Relaxed structures: Fm-3m ZrN(100) on P63/mmc Nb2AlC(0001)

5 cells of ZrN(100) on 6 of Nb2AlC(0001), with [011] along [11-20]; the film is strained by −0.6% and −4.4% in the plane and +0.9% along its normal. The learned potential PET-MAD placed the film on the substrate, for up to three pairs of terminations. DFT then relaxed up to 6 Å on each side of the interface, with the rest of the substrate held and the rest of the film rigid, and the same atoms of each slab alone.

The interface (12 Al, 12 C, 30 N, 24 Nb and 30 Zr atoms), relaxed in r2SCAN+rVV10:
108
Lattice="3.0966 0 0 0 16.0904 0 0 0 40.32" pbc="T T F"
Al 0.005 1.786 7.173
Al 1.553 4.467 7.173
Al 0.005 7.149 7.173
Al 1.553 9.831 7.173
Al 0.005 12.512 7.173
Al 1.553 15.194 7.173
Nb 1.547 0.892 9.388
Nb 3.095 3.574 9.388
Nb 1.547 6.255 9.388
Nb 3.095 8.937 9.388
Nb 1.547 11.619 9.388
Nb 3.095 14.3 9.388
C 3.096 0 10.625
C 1.547 2.682 10.625
C 3.096 5.364 10.625
C 1.547 8.045 10.625
C 3.096 10.727 10.625
C 1.547 13.409 10.625
Nb 0 1.788 11.877
Nb 1.548 4.47 11.877
Nb 0 7.151 11.877
Nb 1.548 9.833 11.877
Nb 0 12.515 11.877
Nb 1.548 15.196 11.877
Al 1.548 0.894 14.108
Al 0 3.576 14.108
Al 1.548 6.257 14.108
Al 0 8.939 14.108
Al 1.548 11.621 14.108
Al 0 14.303 14.108
Nb 0.011 7.15 16.225
Nb 1.556 4.434 16.318
Nb 1.524 9.877 16.298
Nb 0.007 1.776 16.445
Nb 3.088 12.548 16.434
Nb 1.549 15.211 16.492
C 1.559 8.054 17.417
C 0.008 5.379 17.495
C 3.042 10.706 17.585
C 1.579 2.712 17.676
C 1.581 13.378 17.733
C 3.063 0.001 17.767
Nb 1.567 6.309 18.649
Nb 0.004 8.855 18.67
Nb 0.077 3.689 18.868
Nb 1.459 11.491 18.889
Nb 1.448 0.948 19
Nb 0.096 14.235 19.014
Zr 2.405 5.985 21.448
Zr 2.222 9.213 21.448
Zr 2.297 2.739 21.566
Zr 2.349 12.446 21.561
Zr 2.304 15.637 21.592
N 0.808 1.137 21.673
N 0.734 4.337 21.682
N 0.8 10.863 21.669
N 0.724 14.059 21.671
N 0.76 7.598 21.758
N 2.314 2.774 23.897
N 2.309 5.987 23.898
N 2.316 9.211 23.893
N 2.314 12.423 23.895
N 2.314 15.642 23.902
Zr 0.777 1.161 23.994
Zr 0.756 4.387 23.965
Zr 0.762 7.601 23.952
Zr 0.776 10.809 23.965
Zr 0.754 14.034 23.995
N 0.765 1.163 26.276
Zr 2.313 2.772 26.276
N 0.765 4.381 26.276
Zr 2.313 5.99 26.276
N 0.765 7.599 26.276
Zr 2.313 9.208 26.276
N 0.765 10.817 26.276
Zr 2.313 12.426 26.276
N 0.765 14.035 26.276
Zr 2.313 15.644 26.276
Zr 0.765 1.163 28.587
N 2.313 2.772 28.587
Zr 0.765 4.381 28.587
N 2.313 5.99 28.587
Zr 0.765 7.599 28.587
N 2.313 9.208 28.587
Zr 0.765 10.817 28.587
N 2.313 12.426 28.587
Zr 0.765 14.035 28.587
N 2.313 15.644 28.587
N 0.767 1.161 30.914
Zr 2.313 2.77 30.88
N 0.767 4.379 30.914
Zr 2.313 5.988 30.88
N 0.767 7.597 30.914
Zr 2.313 9.206 30.88
N 0.767 10.816 30.914
Zr 2.313 12.424 30.88
N 0.767 14.034 30.914
Zr 2.313 15.642 30.88
Zr 0.766 1.163 33.088
Zr 0.766 4.381 33.088
Zr 0.766 7.599 33.088
Zr 0.766 10.817 33.088
Zr 0.766 14.035 33.088
N 2.317 2.772 33.31
N 2.317 5.99 33.31
N 2.317 9.209 33.31
N 2.317 12.427 33.31
N 2.317 15.645 33.31

The strained slab of Fm-3m ZrN(100) alone (30 N and 30 Zr atoms), relaxed in r2SCAN+rVV10:
60
Lattice="3.0966 0 0 0 16.0904 0 0 0 25.6" pbc="T T F"
N 0.783 1.177 6.949
N 0.783 4.395 6.949
N 0.783 7.613 6.949
N 0.783 10.831 6.949
N 0.783 14.049 6.949
Zr 2.331 2.786 7.136
Zr 2.331 6.004 7.136
Zr 2.331 9.222 7.136
Zr 2.331 12.44 7.136
Zr 2.331 15.658 7.136
Zr 0.783 1.177 9.345
N 2.331 2.786 9.335
Zr 0.783 4.395 9.345
N 2.331 6.004 9.335
Zr 0.783 7.613 9.345
N 2.331 9.222 9.335
Zr 0.783 10.831 9.345
N 2.331 12.44 9.335
Zr 0.783 14.049 9.345
N 2.331 15.658 9.335
N 0.783 1.177 11.645
Zr 2.331 2.785 11.645
N 0.783 4.395 11.645
Zr 2.331 6.004 11.645
N 0.783 7.613 11.645
Zr 2.331 9.222 11.645
N 0.783 10.831 11.645
Zr 2.331 12.44 11.645
N 0.783 14.049 11.645
Zr 2.331 15.658 11.645
Zr 0.783 1.177 13.956
N 2.331 2.785 13.956
Zr 0.783 4.395 13.956
N 2.331 6.004 13.956
Zr 0.783 7.613 13.956
N 2.331 9.222 13.956
Zr 0.783 10.831 13.956
N 2.331 12.44 13.956
Zr 0.783 14.049 13.956
N 2.331 15.658 13.956
Zr 2.33 2.784 16.249
Zr 2.33 6.002 16.249
Zr 2.33 9.22 16.249
Zr 2.33 12.438 16.249
Zr 2.33 15.656 16.249
N 0.784 1.175 16.283
N 0.784 4.393 16.283
N 0.784 7.611 16.283
N 0.784 10.829 16.283
N 0.784 14.047 16.283
Zr 0.784 1.177 18.456
Zr 0.784 4.395 18.456
Zr 0.784 7.613 18.456
Zr 0.784 10.831 18.456
Zr 0.784 14.049 18.456
N 2.334 2.786 18.679
N 2.334 6.004 18.679
N 2.334 9.223 18.679
N 2.334 12.441 18.679
N 2.334 15.659 18.679

The interface (12 Al, 12 C, 30 N, 24 Nb and 30 Zr atoms), relaxed in r2SCAN+rVV10:
108
Lattice="3.0966 0 0 0 16.0904 0 0 0 40.32" pbc="T T F"
Nb 0.003 1.786 7.048
Nb 1.551 4.468 7.048
Nb 0.003 7.15 7.048
Nb 1.551 9.832 7.048
Nb 0.003 12.513 7.048
Nb 1.551 15.195 7.048
C 1.551 2.679 8.219
C 0.003 5.361 8.219
C 1.551 8.043 8.219
C 0.003 10.724 8.219
C 1.551 13.406 8.219
C 0.003 16.088 8.219
Nb 1.553 0.893 9.47
Nb 0.004 3.575 9.47
Nb 1.553 6.256 9.47
Nb 0.004 8.938 9.47
Nb 1.553 11.62 9.47
Nb 0.004 14.302 9.47
Al 0 1.788 11.706
Al 1.548 4.47 11.706
Al 0 7.151 11.706
Al 1.548 9.833 11.706
Al 0 12.515 11.706
Al 1.548 15.196 11.706
Nb 1.548 0.901 13.927
Nb 0 8.936 13.947
Nb 1.548 11.617 13.939
Nb 0 14.296 13.917
Nb 0 3.578 13.97
Nb 1.548 6.237 13.973
C 1.548 2.683 15.217
C 0 5.347 15.249
C 1.548 8.055 15.197
C 3.096 10.739 15.198
C 1.548 13.41 15.164
C 0 16.082 15.155
Nb 3.096 1.749 16.413
Nb 3.096 7.167 16.425
Nb 1.548 9.856 16.435
Nb 3.096 12.547 16.412
Nb 1.548 15.192 16.381
Nb 1.548 4.455 16.506
Al 1.547 0.889 18.682
Al 1.547 6.479 18.705
Al 3.095 8.909 18.698
Al 1.546 11.704 18.657
Al 3.096 14.417 18.692
Al 3.095 3.325 18.76
Zr 1.544 8.916 21.291
Zr 1.543 15.375 21.344
Zr 1.543 2.464 21.398
Zr 1.543 5.718 21.57
Zr 1.542 12.129 21.592
N 3.092 0.878 21.693
N 3.091 4.138 21.669
N 3.091 10.532 21.731
N 3.091 13.715 21.697
N 3.092 7.324 21.756
N 1.543 2.478 23.838
N 1.543 15.368 23.842
Zr 3.091 0.873 23.897
Zr 3.091 4.079 23.933
N 1.543 5.713 23.873
Zr 3.091 7.331 23.93
N 1.543 8.924 23.887
Zr 3.091 10.517 23.941
N 1.543 12.139 23.874
Zr 3.091 13.773 23.939
N 3.091 0.88 26.25
Zr 1.543 2.489 26.25
N 3.091 4.098 26.25
Zr 1.543 5.707 26.25
N 3.091 7.316 26.25
Zr 1.543 8.925 26.25
N 3.091 10.534 26.25
Zr 1.543 12.143 26.25
N 3.091 13.752 26.25
Zr 1.543 15.361 26.25
Zr 3.091 0.88 28.561
N 1.543 2.489 28.561
Zr 3.091 4.098 28.561
N 1.543 5.707 28.561
Zr 3.091 7.316 28.561
N 1.543 8.925 28.561
Zr 3.091 10.534 28.561
N 1.543 12.143 28.561
Zr 3.091 13.752 28.561
N 1.543 15.361 28.561
N 3.093 0.878 30.888
Zr 1.542 2.487 30.854
N 3.093 4.097 30.888
Zr 1.542 5.705 30.854
N 3.093 7.315 30.888
Zr 1.542 8.923 30.854
N 3.093 10.533 30.888
Zr 1.542 12.141 30.854
N 3.093 13.751 30.888
Zr 1.542 15.36 30.854
Zr 3.093 0.88 33.062
Zr 3.093 4.098 33.062
Zr 3.093 7.316 33.062
Zr 3.093 10.534 33.062
Zr 3.093 13.752 33.062
N 1.546 2.49 33.285
N 1.546 5.708 33.285
N 1.546 8.926 33.285
N 1.546 12.144 33.285
N 1.546 15.362 33.285
